Relaxed structures: Pm-3m HoMg(100) on R3c ZnSnO3(11-20)

6 cells of HoMg(100) on 2 of ZnSnO3(11-20), with [010] along [2-201]; the film is strained by +4.3% and −4.0% in the plane and +0.5% along its normal. The learned potential PET-MAD placed the film on the substrate, for up to three pairs of terminations. DFT then relaxed up to 6 Å on each side of the interface, with the rest of the substrate held and the rest of the film rigid, and the same atoms of each slab alone.

The interface (24 Ho, 24 Mg, 84 O, 28 Sn and 28 Zn atoms), relaxed in r2SCAN+rVV10:
188
Lattice="0.5841 7.6424 0 -11.1355 0 0 0 0 48" pbc="T T F"
O -6.794 4.895 7.361
O -1.227 4.895 7.361
O -10.466 2.051 7.669
O -4.899 2.051 7.669
O -8.507 7.431 7.737
O -2.939 7.431 7.737
Zn -5.72 3.661 8.24
Zn -0.152 3.661 8.24
Zn -11.042 0.101 8.373
Zn -5.474 0.101 8.373
Sn -8.217 5.562 8.487
Sn -2.65 5.562 8.487
Sn -8.729 1.664 8.562
Sn -3.161 1.664 8.562
O -8.561 3.578 9.186
O -2.993 3.578 9.186
O -10.167 5.89 9.17
O -4.599 5.89 9.17
O -6.961 0.985 9.358
O -1.393 0.985 9.358
O -9.741 0.929 10.175
O -4.174 0.929 10.175
O -5.868 3.554 10.29
O -0.301 3.554 10.29
O -7.373 5.887 10.297
O -1.806 5.887 10.297
Sn -5.466 5.471 11.007
Sn 0.102 5.471 11.007
Sn -5.811 1.674 11.073
Sn -0.243 1.674 11.073
Zn -8.025 3.845 11.082
Zn -2.457 3.845 11.082
Zn -7.724 7.621 11.133
Zn -2.156 7.621 11.133
O -5.603 7.376 11.804
O -0.035 7.376 11.804
O -7.679 2.053 11.906
O -2.111 2.053 11.906
O -9.46 4.785 12.099
O -3.892 4.785 12.099
O -6.68 4.784 12.669
O -1.112 4.784 12.669
O -10.468 2.055 12.862
O -4.9 2.055 12.862
O -8.373 7.38 12.953
O -2.805 7.38 12.953
Zn -5.568 0 13.706
Zn -0.001 0 13.706
Sn -8.585 1.663 13.706
Sn -3.017 1.663 13.706
Zn -5.276 3.821 13.706
Zn 0.291 3.821 13.706
Sn -8.293 5.484 13.706
Sn -2.725 5.484 13.706
O -8.665 3.559 14.459
O -3.097 3.559 14.459
O -10.176 5.876 14.55
O -4.608 5.876 14.55
O -6.972 0.963 14.743
O -1.404 0.963 14.743
O -9.756 0.963 15.303
O -4.188 0.963 15.303
O -7.392 5.876 15.496
O -1.824 5.876 15.496
O -5.881 3.559 15.587
O -0.313 3.559 15.587
Zn -8.352 0 16.34
Zn -2.784 0 16.34
Sn -5.801 1.663 16.34
Sn -0.233 1.663 16.34
Zn -8.06 3.821 16.34
Zn -2.492 3.821 16.34
Sn -5.509 5.484 16.34
Sn 0.059 5.484 16.34
O -5.589 7.38 17.092
O -0.021 7.38 17.092
O -7.684 2.055 17.184
O -2.116 2.055 17.184
O -9.464 4.784 17.377
O -3.896 4.784 17.377
O -6.68 4.784 17.937
O -1.112 4.784 17.937
O -10.468 2.055 18.129
O -4.9 2.055 18.129
O -8.373 7.38 18.221
O -2.805 7.38 18.221
Zn -5.568 0 18.974
Zn -0.001 0 18.974
Sn -8.585 1.663 18.974
Sn -3.017 1.663 18.974
Zn -5.276 3.821 18.974
Zn 0.291 3.821 18.974
Sn -8.293 5.484 18.974
Sn -2.725 5.484 18.974
O -8.665 3.559 19.726
O -3.097 3.559 19.726
O -10.176 5.876 19.818
O -4.608 5.876 19.818
O -6.99 0.913 20.013
O -1.419 0.946 20.001
O -9.787 0.963 20.549
O -4.194 0.958 20.597
O -5.909 3.529 20.841
O -7.431 5.832 20.792
O -1.867 5.853 20.805
O -0.239 3.566 20.87
Zn -8.352 0.004 21.508
Sn -5.829 1.646 21.601
Sn -0.264 1.667 21.571
Zn -8.085 3.84 21.597
Sn -5.528 5.447 21.585
Sn 0.05 5.497 21.593
Zn -2.238 7.626 21.642
Zn -2.59 3.96 21.717
O -7.747 2.05 22.342
O -5.593 7.34 22.345
O -0.05 7.402 22.329
O -2.129 2.115 22.407
O -9.501 4.732 22.765
O -4.048 4.759 22.753
O -6.716 4.781 23.247
O -1.129 4.788 23.19
O -8.351 7.418 23.374
O -5.023 1.899 23.496
O -10.543 1.977 23.482
O -2.771 7.437 23.594
Zn -5.161 3.797 24.06
Zn 0.274 3.79 24.092
Zn -4.701 7.481 24.05
Sn -8.569 1.606 24.169
Zn -0.185 0.014 24.338
Sn -2.855 1.78 24.268
Sn -8.302 5.606 24.257
Sn -1.713 5.981 24.815
O -5.471 7.324 25.82
O -10.277 0.527 26.047
O -5.618 3.588 25.982
O -10.622 4.146 25.959
Ho -6.481 1.691 26.649
Ho -6.225 5.529 26.796
Ho -10.227 6.182 26.815
Ho -3.474 3.317 26.921
Ho -10.489 2.362 27.072
O -4.474 1.425 27.345
Ho -3.112 7.045 27.33
O -4.243 5.253 27.526
Mg -8.347 4.607 29.107
Mg -8.515 0.829 29.175
Mg -1.349 0.946 29.208
Mg -1.013 4.771 29.225
Mg -4.77 1.309 29.4
Mg -4.498 4.827 29.474
Ho -10.329 2.805 31.087
Ho -10.015 6.659 31.065
Ho -6.305 6.746 31.148
Ho -6.644 2.93 31.201
Ho -2.564 6.791 31.237
Ho -2.803 2.938 31.271
Mg -8.589 0.996 33.04
Mg -4.877 0.996 33.04
Mg -1.165 0.996 33.04
Mg -8.297 4.817 33.04
Mg -4.585 4.817 33.04
Mg -0.873 4.817 33.04
Ho -10.299 2.907 34.93
Ho -6.587 2.907 34.93
Ho -2.875 2.907 34.93
Ho -10.007 6.728 34.93
Ho -6.295 6.728 34.93
Ho -2.583 6.728 34.93
Mg -8.587 0.996 36.83
Mg -4.875 0.996 36.83
Mg -1.163 0.996 36.83
Mg -8.295 4.817 36.83
Mg -4.583 4.817 36.83
Mg -0.871 4.817 36.83
Ho -10.301 2.906 38.766
Ho -6.589 2.906 38.766
Ho -2.877 2.906 38.766
Ho -10.009 6.728 38.766
Ho -6.297 6.728 38.766
Ho -2.585 6.728 38.766
Mg -8.59 0.996 40.746
Mg -4.878 0.996 40.746
Mg -1.166 0.996 40.746
Mg -8.298 4.817 40.746
Mg -4.586 4.817 40.746
Mg -0.874 4.817 40.746

The strained slab of Pm-3m HoMg(100) alone (24 Ho and 24 Mg atoms), relaxed in r2SCAN+rVV10:
48
Lattice="0.5841 7.6424 0 -11.1355 0 0 0 0 26.88" pbc="T T F"
Ho -10.481 2.706 6.836
Ho -6.769 2.706 6.836
Ho -3.057 2.706 6.836
Ho -10.189 6.527 6.836
Ho -6.477 6.527 6.836
Ho -2.765 6.527 6.836
Mg -8.771 0.795 8.644
Mg -5.059 0.795 8.644
Mg -1.347 0.795 8.644
Mg -8.479 4.616 8.644
Mg -4.767 4.616 8.644
Mg -1.055 4.616 8.644
Ho -10.481 2.706 10.518
Ho -6.769 2.706 10.518
Ho -3.057 2.706 10.518
Ho -10.188 6.527 10.518
Ho -6.477 6.527 10.518
Ho -2.765 6.527 10.518
Mg -8.771 0.795 12.444
Mg -5.059 0.795 12.444
Mg -1.347 0.795 12.444
Mg -8.479 4.616 12.444
Mg -4.767 4.616 12.444
Mg -1.055 4.616 12.444
Ho -10.48 2.705 14.335
Ho -6.769 2.705 14.335
Ho -3.057 2.705 14.335
Ho -10.188 6.527 14.335
Ho -6.477 6.527 14.335
Ho -2.765 6.527 14.335
Mg -8.769 0.794 16.234
Mg -5.057 0.794 16.234
Mg -1.345 0.794 16.234
Mg -8.477 4.616 16.234
Mg -4.765 4.616 16.234
Mg -1.053 4.616 16.234
Ho -10.483 2.705 18.17
Ho -6.771 2.705 18.17
Ho -3.059 2.705 18.17
Ho -10.191 6.526 18.17
Ho -6.479 6.526 18.17
Ho -2.767 6.526 18.17
Mg -8.771 0.794 20.151
Mg -5.06 0.794 20.151
Mg -1.348 0.794 20.151
Mg -8.479 4.616 20.151
Mg -4.768 4.616 20.151
Mg -1.056 4.616 20.151
